Relaxed point defects in Ca4Bi2O9 (P-3c1)

Each is one defect in a periodic cell, named by the atoms that it adds and removes. Nearby atoms may have rearranged, and its site needn't be the most stable one. Unless it was free, the lattice is the bulk crystal's, which may come from another functional.

O in place of one Bi atom (Bi11Ca24O55, charge -3), loosely relaxed in r2SCAN:
90
Lattice="8.6295 4.9822 0 0 9.9644 0 0 0 15.1212" pbc="T T T"
Ca 5.813 13.167 0.271
Ca 0.022 3.356 0.406
Ca 2.754 8.33 0.387
O 8.441 14.741 0.981
O 0.329 8.367 1.087
O 1.364 1.98 1.227
O 6.986 4.904 1.176
O 1.079 5.346 1.254
O 4.014 6.521 1.283
O 6.513 8.189 1.308
O 3.866 10.099 1.321
O 6.834 11.351 1.259
O 3.865 3.361 1.358
Bi 2.909 4.99 2.192
Bi 5.726 9.888 2.231
Ca 2.727 1.61 2.868
Ca 5.944 6.51 2.859
Ca 8.584 11.755 2.869
O 2.119 6.373 3.737
O 2.099 3.683 3.773
O 4.455 5.005 3.791
O 5.014 8.533 3.805
O 7.331 9.949 3.768
O 4.972 11.269 3.789
O 7.587 6.354 4.204
O 1.74 10.155 4.195
O 7.952 13.295 4.229
Ca 0.006 3.25 4.699
Ca 2.859 8.337 4.73
Ca 5.791 13.286 4.71
Bi 2.879 5 5.345
Bi 0.013 9.945 5.333
Bi 5.771 9.947 5.362
O 1.007 4.852 6.242
O 3.927 3.442 6.253
O 3.685 6.669 6.28
O 6.905 8.523 6.327
O 3.971 9.687 6.34
O 6.416 11.649 6.337
O 0.681 1.732 6.425
O 6.791 4.683 6.424
O 1.185 8.512 6.443
Ca 5.865 6.621 7.125
Ca 2.819 11.54 7.122
Ca 8.591 11.731 7.125
Ca 5.705 3.32 7.908
Ca 0.026 3.356 7.902
Ca 2.902 8.271 7.924
O 2.123 3.254 8.884
O 4.75 5.194 8.896
O 1.745 6.511 8.887
O 5.02 8.219 8.889
O 7.639 10.188 8.896
O 4.611 11.483 8.899
O 7.543 6.56 8.962
O 1.906 10.129 8.969
O 7.808 13.229 8.966
Bi 2.865 4.99 9.732
Bi 5.755 9.964 9.718
Bi 0.001 0.009 9.782
Ca 2.876 1.665 10.47
Ca 5.752 6.648 10.464
Ca 8.618 11.634 10.467
O 3.654 3.664 11.313
O 1.323 4.985 11.324
O 3.634 6.356 11.322
O 6.525 8.624 11.327
O 4.193 9.944 11.318
O 6.505 11.3 11.311
O 0.801 1.331 11.393
O 7.084 5.021 11.372
O 0.752 8.622 11.373
Ca 5.757 3.327 12.145
Ca 2.85 8.329 12.208
Ca 8.626 8.294 12.21
Bi 2.888 5.014 12.907
Bi 5.723 9.951 12.897
Bi 8.623 4.984 13.001
O 4.778 4.801 13.75
O 7.6 9.755 13.745
O 4.968 11.685 13.735
O 7.506 13.326 13.679
O 1.771 3.52 13.771
O 2.095 6.737 13.772
O 7.81 6.73 13.776
O 4.617 8.429 13.795
O 1.902 9.776 13.808
Ca 8.599 11.558 14.703
Ca 2.857 1.74 14.836
Ca 5.73 6.655 14.78

O in place of one Bi atom (Bi11Ca24O55, charge -5), loosely relaxed in r2SCAN:
90
Lattice="8.6295 4.9822 0 0 9.9644 0 0 0 15.1212" pbc="T T T"
Ca 3.005 8.43 0.239
Ca 0.007 3.259 0.364
Ca 5.705 13.242 0.382
O 0.286 9.917 0.958
O 1.201 1.115 1.115
O 0.922 8.605 1.17
O 3.446 3.24 1.286
O 6.166 5.116 1.291
O 0.981 5.228 1.323
O 4.014 10.215 1.297
O 3.783 6.672 1.409
O 6.578 8.266 1.379
O 6.906 11.499 1.357
Bi 2.864 5.011 2.204
Bi 5.824 9.979 2.266
Ca 5.87 6.529 2.882
Ca 0.032 6.878 2.861
Ca 2.769 11.515 2.868
O 2.057 3.625 3.756
O 4.387 4.967 3.805
O 2.061 6.332 3.819
O 5.024 8.625 3.829
O 7.359 10.059 3.84
O 4.956 11.326 3.808
O 7.641 6.397 4.152
O 1.765 10.154 4.191
O 7.948 13.356 4.194
Ca 5.803 3.356 4.694
Ca 2.866 8.32 4.724
Ca 8.609 8.28 4.73
Bi 0.017 0.013 5.32
Bi 2.855 4.967 5.369
Bi 5.757 9.985 5.397
O 3.94 3.424 6.248
O 0.998 4.819 6.278
O 3.667 6.663 6.268
O 6.883 8.537 6.341
O 3.952 9.696 6.348
O 6.431 11.688 6.335
O 0.695 1.757 6.397
O 6.766 4.728 6.37
O 1.18 8.499 6.393
Ca 8.602 11.722 7.146
Ca 5.835 6.635 7.156
Ca 2.819 11.547 7.16
Ca 5.742 3.346 7.928
Ca 2.865 8.278 7.948
Ca 0.014 3.31 7.952
O 2.145 3.246 8.849
O 4.729 5.205 8.848
O 1.749 6.463 8.848
O 7.501 6.512 8.881
O 5.001 8.224 8.876
O 1.891 10.155 8.89
O 7.637 10.177 8.866
O 4.63 11.496 8.875
O 7.852 13.208 8.872
Bi 2.874 4.966 9.732
Bi 5.757 9.967 9.716
Bi 8.623 14.941 9.812
Ca 0.002 6.663 10.444
Ca 5.773 6.618 10.458
Ca 2.851 11.598 10.464
O 0.745 1.426 11.227
O 7.013 4.915 11.243
O 0.857 8.584 11.212
O 3.649 3.631 11.314
O 1.304 4.953 11.312
O 3.634 6.321 11.296
O 6.559 8.62 11.292
O 4.228 9.935 11.28
O 6.53 11.299 11.304
Ca 8.604 8.237 12.242
Ca 2.86 8.333 12.164
Ca 5.797 13.281 12.238
Bi 2.846 4.987 12.89
Bi 5.78 9.934 12.888
Bi 0.009 9.952 13.189
O 4.738 8.36 13.729
O 2.197 9.8 13.728
O 4.937 11.621 13.715
O 1.749 3.464 13.788
O 4.687 4.757 13.775
O 2.091 6.718 13.756
O 7.652 9.824 13.786
O 7.77 6.908 13.902
O 7.369 13.211 13.875
Ca 2.924 11.639 14.696
Ca 5.733 6.556 14.847
Ca 8.622 11.628 14.774

O in place of one Bi atom (Bi11Ca24O55, charge +2, atomic moments summing to 0.8 μB), loosely relaxed in r2SCAN:
90
Lattice="8.6295 4.9822 0 0 9.9644 0 0 0 15.1212" pbc="T T T"
Ca 5.679 13.14 0.245
Ca 0.032 3.424 0.296
Ca 2.892 8.266 0.322
O 3.265 3.173 1.238
O 6.822 11.407 1.233
O 1.948 2.47 1.255
O 0.989 5.386 1.259
O 4.049 6.411 1.267
O 6.535 8.158 1.275
O 0.317 8.51 1.28
O 3.832 10.146 1.298
O 7.035 4.815 1.39
O 8.412 14.742 1.376
Bi 5.722 9.893 2.139
Bi 2.781 5.085 2.252
Ca 5.78 6.639 2.887
Ca 8.493 11.622 2.895
Ca 2.859 11.49 3.074
O 4.407 4.978 3.697
O 4.906 8.61 3.721
O 7.297 9.855 3.699
O 5.055 11.333 3.705
O 2.097 3.664 3.774
O 2.026 6.38 3.765
O 1.415 10.062 4
O 7.671 6.233 4.092
O 7.968 13.375 4.207
Ca 0.019 3.296 4.702
Ca 5.711 3.365 4.692
Ca 2.809 8.328 4.698
Bi 5.762 9.962 5.311
Bi 2.856 4.992 5.388
Bi 0.037 9.955 5.583
O 3.959 3.451 6.22
O 0.986 4.805 6.234
O 3.661 6.705 6.204
O 6.851 8.437 6.207
O 3.891 9.802 6.188
O 6.539 11.692 6.179
O 6.743 4.781 6.331
O 0.76 1.766 6.356
O 1.169 8.447 6.413
Ca 5.76 6.664 7.232
Ca 2.883 11.617 7.25
Ca 8.619 11.635 7.236
Ca 5.736 3.325 7.934
Ca 8.627 8.324 7.945
Ca 2.898 8.296 7.958
O 2.112 3.264 8.884
O 4.735 5.188 8.875
O 1.771 6.507 8.882
O 7.542 6.52 8.921
O 5.01 8.249 8.869
O 1.884 10.142 8.935
O 7.613 10.176 8.868
O 4.644 11.487 8.878
O 7.835 13.242 8.917
Bi 5.752 9.969 9.736
Bi 0.002 0 9.787
Bi 2.868 4.983 9.757
Ca 2.886 1.668 10.462
Ca 5.738 6.646 10.45
Ca 8.623 11.611 10.454
O 3.653 3.646 11.341
O 1.327 4.989 11.337
O 6.525 8.606 11.337
O 4.196 9.952 11.348
O 6.526 11.287 11.335
O 0.824 1.295 11.414
O 7.069 5.039 11.392
O 3.659 6.327 11.361
O 0.71 8.59 11.392
Ca 0.014 3.296 12.175
Ca 5.753 3.323 12.153
Ca 2.84 8.296 12.192
Bi 2.88 4.989 12.913
Bi 5.756 9.933 12.887
Bi 8.596 14.924 12.949
O 1.765 3.467 13.743
O 4.734 4.737 13.843
O 2.108 6.703 13.811
O 4.617 8.456 13.816
O 7.622 9.733 13.768
O 5.007 11.664 13.751
O 7.447 13.432 13.835
O 7.938 6.674 13.92
O 1.793 9.653 13.894
Ca 2.878 11.534 14.495
Ca 8.572 11.599 14.62
Ca 5.748 6.662 14.658

O in place of one Bi atom (Bi11Ca24O55, charge -2, atomic moments summing to 0.9 μB), loosely relaxed in r2SCAN:
90
Lattice="8.6295 4.9822 0 0 9.9644 0 0 0 15.1212" pbc="T T T"
Ca 5.766 13.194 0.285
Ca 0.011 3.348 0.386
Ca 2.803 8.335 0.363
O 1.279 1.791 1.188
O 1.055 5.324 1.244
O 0.377 8.444 1.171
O 3.737 3.32 1.292
O 7.096 4.879 1.258
O 4.033 6.502 1.259
O 6.51 8.201 1.293
O 3.877 10.117 1.293
O 6.839 11.402 1.265
O 8.461 14.679 1.592
Bi 2.898 4.998 2.175
Bi 5.731 9.914 2.217
Ca 2.739 1.597 2.867
Ca 5.875 6.576 2.899
Ca 8.582 11.697 2.915
O 2.073 3.676 3.733
O 2.126 6.371 3.718
O 4.441 4.978 3.75
O 4.979 8.562 3.781
O 7.314 9.927 3.756
O 4.972 11.282 3.767
O 1.699 10.14 4.129
O 7.553 6.347 4.189
O 7.938 13.291 4.198
Ca 8.622 8.218 4.698
Ca 2.835 8.344 4.719
Ca 5.786 13.286 4.707
Bi 2.867 4.988 5.329
Bi 8.625 14.92 5.316
Bi 5.75 9.948 5.359
O 3.911 3.434 6.228
O 0.992 4.854 6.211
O 3.682 6.661 6.243
O 6.888 8.523 6.312
O 3.944 9.695 6.318
O 6.405 11.646 6.323
O 0.677 1.723 6.399
O 6.783 4.675 6.412
O 1.172 8.509 6.419
Ca 5.858 6.615 7.105
Ca 2.808 11.544 7.128
Ca 8.579 11.73 7.12
Ca 5.69 3.319 7.899
Ca 0.017 3.359 7.887
Ca 2.895 8.262 7.906
O 2.11 3.261 8.886
O 4.735 5.189 8.894
O 1.744 6.506 8.884
O 7.528 6.56 8.932
O 5.004 8.228 8.889
O 1.903 10.128 8.949
O 7.628 10.182 8.897
O 4.606 11.486 8.9
O 7.801 13.219 8.941
Bi 2.858 4.989 9.744
Bi 8.62 4.989 9.729
Bi 5.745 9.967 9.72
Ca 5.744 6.65 10.443
Ca 2.865 1.668 10.457
Ca 8.613 11.633 10.451
O 3.637 3.656 11.337
O 1.316 4.998 11.343
O 7.073 5.007 11.338
O 3.641 6.348 11.342
O 0.752 8.628 11.341
O 6.51 8.623 11.34
O 4.185 9.962 11.333
O 6.508 11.307 11.322
O 0.777 1.343 11.359
Ca 5.747 3.335 12.154
Ca 2.845 8.323 12.193
Ca 8.62 8.304 12.205
Bi 2.879 5.014 12.916
Bi 8.613 4.985 12.922
Bi 5.723 9.965 12.889
O 7.505 13.381 13.721
O 1.761 3.509 13.782
O 4.771 4.81 13.771
O 2.085 6.737 13.788
O 7.828 6.704 13.788
O 4.601 8.458 13.8
O 1.858 9.758 13.803
O 7.594 9.759 13.764
O 4.985 11.696 13.757
Ca 5.723 6.703 14.733
Ca 8.576 11.578 14.71
Ca 2.854 1.696 14.769

O in place of one Bi atom (Bi11Ca24O55, charge -4, atomic moments summing to 0.8 μB), loosely relaxed in r2SCAN:
90
Lattice="8.6295 4.9822 0 0 9.9644 0 0 0 15.1212" pbc="T T T"
Ca 2.985 8.425 0.252
Ca 0.009 3.243 0.363
Ca 5.715 13.263 0.392
O 0.279 9.915 0.916
O 1.198 1.103 1.078
O 0.899 8.608 1.142
O 3.457 3.243 1.275
O 6.191 5.141 1.262
O 0.978 5.213 1.308
O 6.571 8.266 1.35
O 4.009 10.215 1.277
O 6.908 11.499 1.332
O 3.781 6.66 1.383
Bi 2.86 5.009 2.203
Bi 5.822 9.979 2.253
Ca 5.873 6.53 2.876
Ca 0.024 6.871 2.862
Ca 2.77 11.512 2.867
O 2.055 3.623 3.749
O 4.389 4.964 3.793
O 2.062 6.331 3.808
O 5.019 8.627 3.81
O 7.358 10.051 3.822
O 4.959 11.33 3.791
O 7.641 6.395 4.149
O 1.76 10.146 4.18
O 7.947 13.35 4.198
Ca 5.803 3.356 4.697
Ca 2.867 8.318 4.721
Ca 8.607 8.277 4.727
Bi 0.016 0.013 5.314
Bi 2.857 4.966 5.359
Bi 5.756 9.983 5.38
O 3.932 3.424 6.254
O 1.001 4.828 6.279
O 3.672 6.655 6.271
O 6.878 8.537 6.338
O 3.954 9.698 6.344
O 6.429 11.68 6.334
O 0.692 1.751 6.407
O 6.775 4.723 6.384
O 1.179 8.509 6.405
Ca 8.601 11.729 7.142
Ca 5.841 6.631 7.154
Ca 2.815 11.544 7.159
Ca 0.012 3.326 7.932
Ca 5.733 3.336 7.914
Ca 2.879 8.275 7.93
O 2.13 3.243 8.871
O 4.745 5.194 8.874
O 1.754 6.483 8.872
O 7.519 6.528 8.93
O 5.005 8.221 8.89
O 1.895 10.131 8.939
O 7.637 10.183 8.878
O 4.625 11.494 8.886
O 7.833 13.218 8.922
Bi 2.876 4.969 9.735
Bi 5.757 9.968 9.716
Bi 8.624 4.979 9.823
Ca 5.766 6.63 10.472
Ca 0 6.653 10.456
Ca 2.866 11.604 10.473
O 0.777 1.365 11.321
O 3.651 3.633 11.319
O 1.308 4.954 11.317
O 7.056 4.977 11.342
O 3.634 6.319 11.304
O 0.785 8.594 11.315
O 6.561 8.624 11.301
O 4.229 9.938 11.293
O 6.529 11.304 11.311
Ca 2.863 8.318 12.148
Ca 8.617 8.252 12.217
Ca 5.782 13.288 12.217
Bi 2.846 4.982 12.896
Bi 5.784 9.939 12.887
Bi 0.011 9.957 13.131
O 4.7 8.395 13.731
O 2.119 9.807 13.697
O 4.977 11.643 13.725
O 1.748 3.451 13.782
O 4.692 4.753 13.771
O 2.091 6.718 13.753
O 7.779 6.842 13.848
O 7.656 9.788 13.79
O 7.433 13.267 13.827
Ca 2.946 11.646 14.7
Ca 0.002 6.626 14.777
Ca 5.7 6.567 14.845

Ca in place of one O atom (Bi12Ca25O53, charge +2), loosely relaxed in r2SCAN:
90
Lattice="8.6295 4.9822 0 0 9.9644 0 0 0 15.1212" pbc="T T T"
Ca 2.841 8.297 0.281
Ca 5.784 13.208 0.257
O 0.977 1.607 1.222
O 6.769 5.193 1.235
O 3.613 3.225 1.278
O 0.931 4.971 1.259
O 3.969 6.494 1.334
O 0.748 8.184 1.293
O 6.663 8.184 1.272
O 3.859 10.119 1.309
O 6.88 11.392 1.272
Bi 2.858 4.941 2.142
Bi 5.743 9.9 2.127
Bi 8.626 14.902 2.12
Ca 8.605 8.25 2.49
Ca 2.948 11.599 2.908
Ca 8.567 11.644 2.912
Ca 5.723 6.533 2.961
O 1.925 3.582 3.732
O 4.36 4.859 3.714
O 2.067 6.257 3.697
O 7.917 6.445 3.736
O 5.006 8.58 3.715
O 7.392 9.79 3.729
O 1.521 9.966 3.683
O 5.079 11.267 3.701
O 7.786 13.667 3.694
Ca 2.86 8.278 4.559
Ca 5.74 13.251 4.651
Ca 8.628 8.297 5.132
Bi 2.872 4.966 5.342
Bi 5.733 9.949 5.335
Bi 8.621 14.925 5.332
O 6.723 4.814 6.132
O 3.659 6.705 6.113
O 1.083 8.378 6.11
O 3.83 9.79 6.114
O 3.953 3.414 6.172
O 6.543 11.656 6.176
O 0.76 1.62 6.331
O 1.074 4.81 6.351
O 6.794 8.496 6.352
Ca 5.729 6.646 7.208
Ca 2.878 11.613 7.256
Ca 8.622 11.63 7.253
Ca 2.842 8.331 7.85
Ca 5.764 3.334 7.899
Ca 8.618 8.274 8.088
O 4.714 5.193 8.764
O 7.472 6.5 8.817
O 1.765 6.566 8.845
O 4.94 8.262 8.809
O 4.656 11.493 8.827
O 7.881 13.259 8.825
O 2.102 3.283 8.894
O 1.855 10.144 8.86
O 7.656 10.139 8.943
Bi 2.879 5.037 9.687
Bi 5.724 9.951 9.705
Bi 8.602 5.022 9.771
Ca 5.724 6.611 10.394
Ca 2.871 11.619 10.463
Ca 8.613 11.743 10.462
O 0.731 1.447 11.189
O 7.017 4.972 11.242
O 3.678 3.67 11.258
O 1.36 5.118 11.267
O 3.67 6.343 11.307
O 6.471 8.566 11.283
O 4.18 9.935 11.304
O 6.512 11.266 11.288
O 0.722 8.714 11.431
Ca 0.034 3.456 11.749
Ca 2.835 8.301 12.201
Ca 5.799 13.27 12.159
Bi 2.919 4.958 12.823
Bi 5.73 9.923 12.838
Bi 8.587 5.034 13.035
O 1.784 3.329 13.536
O 7.665 9.69 13.592
O 4.746 4.73 13.795
O 2.153 6.599 13.828
O 4.717 8.389 13.801
O 1.951 9.692 13.837
O 4.999 11.616 13.772
O 7.492 13.292 13.772
Ca 2.922 11.554 14.677
Ca 8.615 11.597 14.672
Ca 5.57 6.576 14.823
Ca 0.093 3.346 14.911

Ca in place of one O atom (Bi12Ca25O53, charge +4), loosely relaxed in r2SCAN:
90
Lattice="8.6295 4.9822 0 0 9.9644 0 0 0 15.1212" pbc="T T T"
Ca 2.812 8.311 0.332
Ca 5.753 13.265 0.342
O 0.964 1.62 1.189
O 6.766 5.245 1.2
O 3.594 3.255 1.276
O 0.917 5.007 1.257
O 0.708 8.214 1.265
O 6.644 8.215 1.255
O 3.839 10.152 1.283
O 6.867 11.422 1.27
O 3.923 6.529 1.354
Bi 8.608 4.969 2.121
Bi 5.721 9.924 2.122
Bi 2.834 4.962 2.167
Ca 8.583 8.278 2.489
Ca 2.932 11.609 2.918
Ca 8.54 11.67 2.94
Ca 5.711 6.552 2.972
O 1.913 3.594 3.728
O 4.344 4.877 3.719
O 2.037 6.268 3.721
O 7.912 6.46 3.724
O 4.987 8.598 3.699
O 7.378 9.801 3.73
O 1.507 9.965 3.675
O 5.066 11.28 3.694
O 7.752 13.696 3.679
Ca 2.856 8.286 4.562
Ca 5.719 13.26 4.65
Ca 8.614 8.277 5.124
Bi 2.859 4.972 5.346
Bi 5.726 9.944 5.323
Bi 8.607 14.923 5.318
O 3.657 6.702 6.132
O 1.076 8.391 6.123
O 3.832 9.785 6.129
O 3.935 3.425 6.187
O 6.728 4.804 6.159
O 6.53 11.654 6.168
O 6.777 8.484 6.35
O 0.725 1.602 6.36
O 1.067 4.783 6.358
Ca 5.726 6.626 7.2
Ca 2.868 11.613 7.223
Ca 8.622 11.618 7.186
Ca 2.876 8.294 7.822
Ca 5.724 13.249 7.853
Ca 8.622 8.319 8.04
O 4.763 5.15 8.819
O 1.784 6.523 8.818
O 4.622 11.471 8.849
O 7.848 13.237 8.796
O 7.523 6.532 8.902
O 4.948 8.215 8.864
O 7.622 10.134 8.919
O 1.9 10.16 8.877
O 2.05 3.253 8.972
Bi 0.01 9.953 9.616
Bi 2.897 5.014 9.694
Bi 5.711 9.939 9.712
Ca 5.761 6.598 10.42
Ca 8.603 11.654 10.38
Ca 2.888 11.611 10.484
O 0.905 8.582 11.205
O 3.644 3.646 11.29
O 7.132 4.901 11.312
O 1.382 5.146 11.282
O 3.736 6.29 11.325
O 6.478 8.561 11.317
O 4.197 9.959 11.338
O 6.52 11.278 11.296
O 0.717 1.329 11.403
Ca 0.06 3.484 11.736
Ca 2.986 8.224 12.164
Ca 5.713 13.248 12.167
Bi 0.123 9.72 12.728
Bi 2.905 4.97 12.849
Bi 5.76 9.95 12.859
O 1.768 3.337 13.539
O 7.698 9.704 13.581
O 4.74 4.743 13.81
O 2.14 6.648 13.818
O 4.67 8.463 13.826
O 1.883 9.754 13.775
O 5.072 11.667 13.802
O 7.546 13.407 13.757
Ca 2.956 11.62 14.707
Ca 8.613 11.578 14.744
Ca 0.096 3.375 14.94
Ca 5.508 6.621 14.865

Ca in place of one O atom (Bi12Ca25O53, charge -2), loosely relaxed in r2SCAN:
90
Lattice="8.6295 4.9822 0 0 9.9644 0 0 0 15.1212" pbc="T T T"
Ca 0.074 9.731 0.04
Ca 5.763 3.355 0.242
Ca 2.868 8.307 0.349
Ca 0.045 3.345 0.443
O 6.732 5.298 1.138
O 1.146 1.524 1.288
O 3.663 3.329 1.258
O 1.021 5.135 1.339
O 0.8 8.127 1.307
O 3.884 10.167 1.344
O 6.86 11.503 1.32
O 3.948 6.551 1.368
O 6.525 8.251 1.361
Bi 2.886 4.99 2.217
Bi 5.756 9.987 2.207
Bi 8.604 5.038 2.666
Ca 2.884 1.688 2.857
Ca 0.014 6.655 2.886
Ca 5.746 6.657 2.908
O 2.091 3.646 3.783
O 4.449 4.957 3.773
O 2.125 6.339 3.784
O 4.957 8.642 3.794
O 7.312 9.954 3.79
O 4.998 11.346 3.79
O 7.593 6.29 4.22
O 1.607 10.245 4.187
O 8.036 13.427 4.226
Ca 8.623 8.277 4.73
Ca 2.834 8.361 4.693
Ca 5.807 13.301 4.738
Bi 2.883 4.992 5.371
Bi 5.752 9.984 5.377
Bi 0 0.003 5.702
O 3.993 3.466 6.22
O 1.003 4.804 6.214
O 3.644 6.731 6.187
O 6.896 8.534 6.294
O 3.911 9.73 6.274
O 6.447 11.689 6.309
O 0.73 1.788 6.443
O 6.717 4.737 6.442
O 1.19 8.445 6.423
Ca 5.746 6.707 7.144
Ca 2.911 11.626 7.179
Ca 8.604 11.619 7.182
Ca 0.033 3.401 7.981
Ca 5.672 3.357 8.008
Ca 2.916 8.255 7.957
O 7.448 6.568 8.706
O 1.908 10.172 8.749
O 7.879 13.213 8.74
O 2.177 3.297 8.779
O 4.676 5.294 8.757
O 1.739 6.497 8.816
O 5.021 8.269 8.859
O 7.619 10.208 8.912
O 4.634 11.457 8.87
Bi 8.605 5.042 9.463
Bi 2.871 5.007 9.769
Bi 5.751 9.969 9.773
Ca 2.859 1.689 10.41
Ca 5.692 6.625 10.393
Ca 0.027 6.745 10.426
O 0.621 1.557 10.915
O 7.018 4.849 10.961
O 3.757 3.616 11.147
O 0.857 8.813 11.15
O 1.275 5.027 11.21
O 3.625 6.357 11.303
O 4.184 9.986 11.339
O 6.575 11.276 11.347
O 6.461 8.571 11.364
Ca 0.019 3.48 12.051
Ca 5.775 3.342 12.18
Ca 2.838 8.284 12.269
Bi 8.569 5.171 12.526
Bi 5.72 9.975 12.926
Bi 2.91 4.933 13.046
O 5.048 4.864 13.729
O 7.649 13.33 13.723
O 1.331 3.015 13.759
O 4.635 8.47 13.821
O 7.569 9.649 13.817
O 1.85 9.79 13.782
O 4.955 11.71 13.766
O 2.124 6.817 13.869
Ca 2.827 1.668 14.718
Ca 0.049 6.542 14.715
Ca 5.554 6.67 14.867

Ca in place of one O atom (Bi12Ca25O53, charge -4), loosely relaxed in r2SCAN:
90
Lattice="8.6295 4.9822 0 0 9.9644 0 0 0 15.1212" pbc="T T T"
Ca 5.838 6.634 0.146
Ca 5.848 13.265 0.242
Ca 2.976 8.315 0.292
Ca 8.536 8.379 0.383
O 1.058 1.605 1.342
O 3.655 3.345 1.289
O 1.105 5.178 1.326
O 3.705 10.204 1.314
O 7.029 11.603 1.25
O 0.898 8.317 1.367
O 6.783 5.049 1.501
O 4.015 6.574 1.525
O 6.745 8.06 1.566
Bi 5.792 10.006 2.157
Bi 2.918 5.001 2.284
Bi 0.074 9.982 2.255
Ca 0.018 6.67 2.867
Ca 2.927 11.634 2.927
Ca 5.826 6.659 3.13
O 2.13 3.639 3.826
O 2.109 6.312 3.849
O 1.617 10.001 3.828
O 7.953 13.611 3.846
O 4.464 4.959 3.865
O 7.939 6.341 3.865
O 7.391 10.167 3.999
O 4.872 11.331 3.986
O 5.098 8.506 4.082
Ca 0.002 3.404 4.655
Ca 2.934 8.322 4.656
Ca 5.822 13.246 4.67
Bi 2.905 4.965 5.432
Bi 0.068 9.985 5.421
Bi 5.78 10.011 5.429
O 0.85 1.765 6.226
O 6.77 4.819 6.188
O 3.626 6.725 6.239
O 4.044 3.453 6.257
O 1.043 4.78 6.297
O 1.143 8.424 6.26
O 6.971 8.509 6.302
O 3.883 9.769 6.299
O 6.538 11.735 6.356
Ca 5.778 6.724 6.968
Ca 2.943 11.634 7.235
Ca 0.023 6.635 7.265
Ca 0.042 3.309 7.929
Ca 2.883 8.333 7.923
Ca 5.799 13.311 7.939
O 4.64 5.195 8.647
O 7.562 6.42 8.624
O 5.04 8.34 8.671
O 2.151 3.26 8.824
O 1.877 10.19 8.812
O 1.835 6.514 8.895
O 7.695 10.149 8.91
O 4.707 11.496 8.852
O 7.921 13.263 8.86
Bi 0.029 0.056 9.786
Bi 2.898 4.943 9.785
Bi 5.797 9.967 9.793
Ca 5.739 6.626 9.912
Ca 2.928 11.593 10.438
Ca 0.066 6.696 10.491
O 0.774 1.513 11.175
O 3.765 3.606 11.198
O 6.951 5.106 11.166
O 6.548 8.418 11.16
O 0.871 8.682 11.248
O 4.241 9.907 11.249
O 1.39 5.005 11.29
O 6.602 11.306 11.273
O 3.844 6.285 11.394
Ca 8.577 8.412 12.07
Ca 2.941 8.327 12.233
Ca 5.83 13.277 12.167
Ca 5.883 6.709 12.566
Bi 2.952 4.961 13.091
Bi 0.114 9.96 13.098
Bi 5.827 10.089 13.158
O 5.045 5.018 13.776
O 2.176 6.801 13.791
O 7.737 6.985 13.838
O 2.187 9.807 13.805
O 8.078 9.814 13.772
O 4.79 11.955 13.785
O 7.511 13.225 13.753
O 4.765 8.153 13.877
Ca 0.118 6.692 14.771
Ca 2.922 11.564 14.907

Ca in place of one O atom (Bi12Ca25O53, charge +3, atomic moments summing to 0.8 μB), loosely relaxed in r2SCAN:
90
Lattice="8.6295 4.9822 0 0 9.9644 0 0 0 15.1212" pbc="T T T"
Ca 2.832 8.302 0.307
Ca 5.77 13.232 0.296
O 0.967 1.611 1.201
O 6.769 5.213 1.217
O 3.603 3.239 1.278
O 0.923 4.992 1.265
O 3.949 6.508 1.343
O 0.729 8.199 1.267
O 6.656 8.197 1.261
O 3.852 10.135 1.297
O 6.874 11.403 1.268
Bi 5.736 9.909 2.125
Bi 8.618 14.913 2.12
Bi 2.847 4.95 2.157
Ca 8.593 8.252 2.492
Ca 2.945 11.604 2.917
Ca 8.561 11.649 2.918
Ca 5.717 6.54 2.969
O 1.92 3.588 3.73
O 4.355 4.865 3.717
O 2.059 6.264 3.71
O 7.913 6.449 3.733
O 4.998 8.587 3.708
O 7.387 9.793 3.728
O 1.516 9.966 3.675
O 5.076 11.273 3.697
O 7.776 13.675 3.686
Ca 2.859 8.284 4.564
Ca 5.735 13.253 4.65
Ca 8.626 8.294 5.129
Bi 2.869 4.97 5.346
Bi 5.732 9.947 5.329
Bi 8.617 14.925 5.324
O 6.728 4.807 6.144
O 3.661 6.704 6.124
O 1.082 8.387 6.12
O 3.832 9.792 6.121
O 3.947 3.418 6.179
O 6.539 11.654 6.174
O 0.746 1.614 6.341
O 1.074 4.802 6.358
O 6.789 8.491 6.351
Ca 5.731 6.636 7.204
Ca 2.873 11.616 7.243
Ca 8.623 11.628 7.227
Ca 2.858 8.318 7.837
Ca 5.747 13.277 7.876
Ca 8.617 8.294 8.063
O 4.735 5.174 8.788
O 1.771 6.554 8.837
O 4.946 8.242 8.83
O 4.641 11.485 8.838
O 7.863 13.254 8.824
O 2.078 3.268 8.927
O 7.496 6.513 8.856
O 1.872 10.149 8.876
O 7.643 10.138 8.935
Bi 2.884 5.028 9.686
Bi 8.618 5.002 9.716
Bi 5.72 9.947 9.706
Ca 5.736 6.609 10.403
Ca 8.605 11.703 10.43
Ca 2.882 11.616 10.473
O 0.726 1.392 11.278
O 3.662 3.662 11.268
O 7.063 4.955 11.286
O 1.37 5.13 11.271
O 3.697 6.319 11.312
O 6.474 8.564 11.296
O 0.788 8.655 11.35
O 4.187 9.941 11.314
O 6.511 11.269 11.293
Ca 0.043 3.474 11.741
Ca 2.899 8.261 12.175
Ca 5.751 13.256 12.155
Bi 2.913 4.962 12.834
Bi 5.737 9.932 12.846
Bi 0.027 9.898 12.896
O 1.776 3.33 13.533
O 7.675 9.691 13.586
O 4.743 4.735 13.799
O 2.143 6.617 13.824
O 4.686 8.419 13.808
O 1.954 9.724 13.795
O 5.031 11.639 13.783
O 7.502 13.317 13.755
Ca 2.943 11.593 14.696
Ca 8.613 11.583 14.706
Ca 5.541 6.596 14.845
Ca 0.101 3.371 14.929
